Relaxed crystal structures

Ti2ZnO (Cmcm), relaxed in r2SCAN:
{"group": "Cmcm", "cell": {"a": 2.913, "b": 16.793, "c": 4.094}, "sites": [["Ti", "4c", 0, 0.1095, 0.25], ["Ti", "4c", 0, 0.2997, 0.25], ["Zn", "4c", 0, 0.46, 0.25], ["O", "4c", 0, 0.7036, 0.25]]}

CrSb (P63/mmc), relaxed in revTPSS:
{"group": "P6_3/mmc", "cell": {"a": 4.165, "c": 5.31}, "sites": [["Cr", "2a", 0, 0, 0], ["Sb", "2c", "1/3", "2/3", 0.25]]}

Hf2NbMn3 (P21/m), relaxed in r2SCAN:
{"group": "P2_1/m", "cell": {"a": 5.486, "b": 4.411, "c": 7.675, "beta": 90.27}, "sites": [["Hf", "2e", 0.1605, 0.25, 0.0879], ["Hf", "2e", 0.8373, 0.25, 0.4197], ["Nb", "2e", 0.5016, 0.25, 0.7367], ["Mn", "2e", 0.0025, 0.25, 0.7512], ["Mn", "2e", 0.3427, 0.25, 0.4145], ["Mn", "2e", 0.6448, 0.25, 0.0752]]}

Hf2NbMn3 (Amm2), no spin, relaxed in r2SCAN:
{"group": "Amm2", "cell": {"a": 8.215, "b": 5.169, "c": 8.623}, "sites": [["Hf", "4c", 0.2089, 0, 0], ["Hf", "4c", 0.3227, 0, 0.3375], ["Nb", "4d", 0, 0.2521, 0.2483], ["Mn", "2a", 0, 0, 0.497], ["Mn", "2b", 0.5, 0, 0.8405], ["Mn", "4c", 0.2825, 0, 0.6656], ["Mn", "4e", 0.5, 0.2465, 0.0832]]}
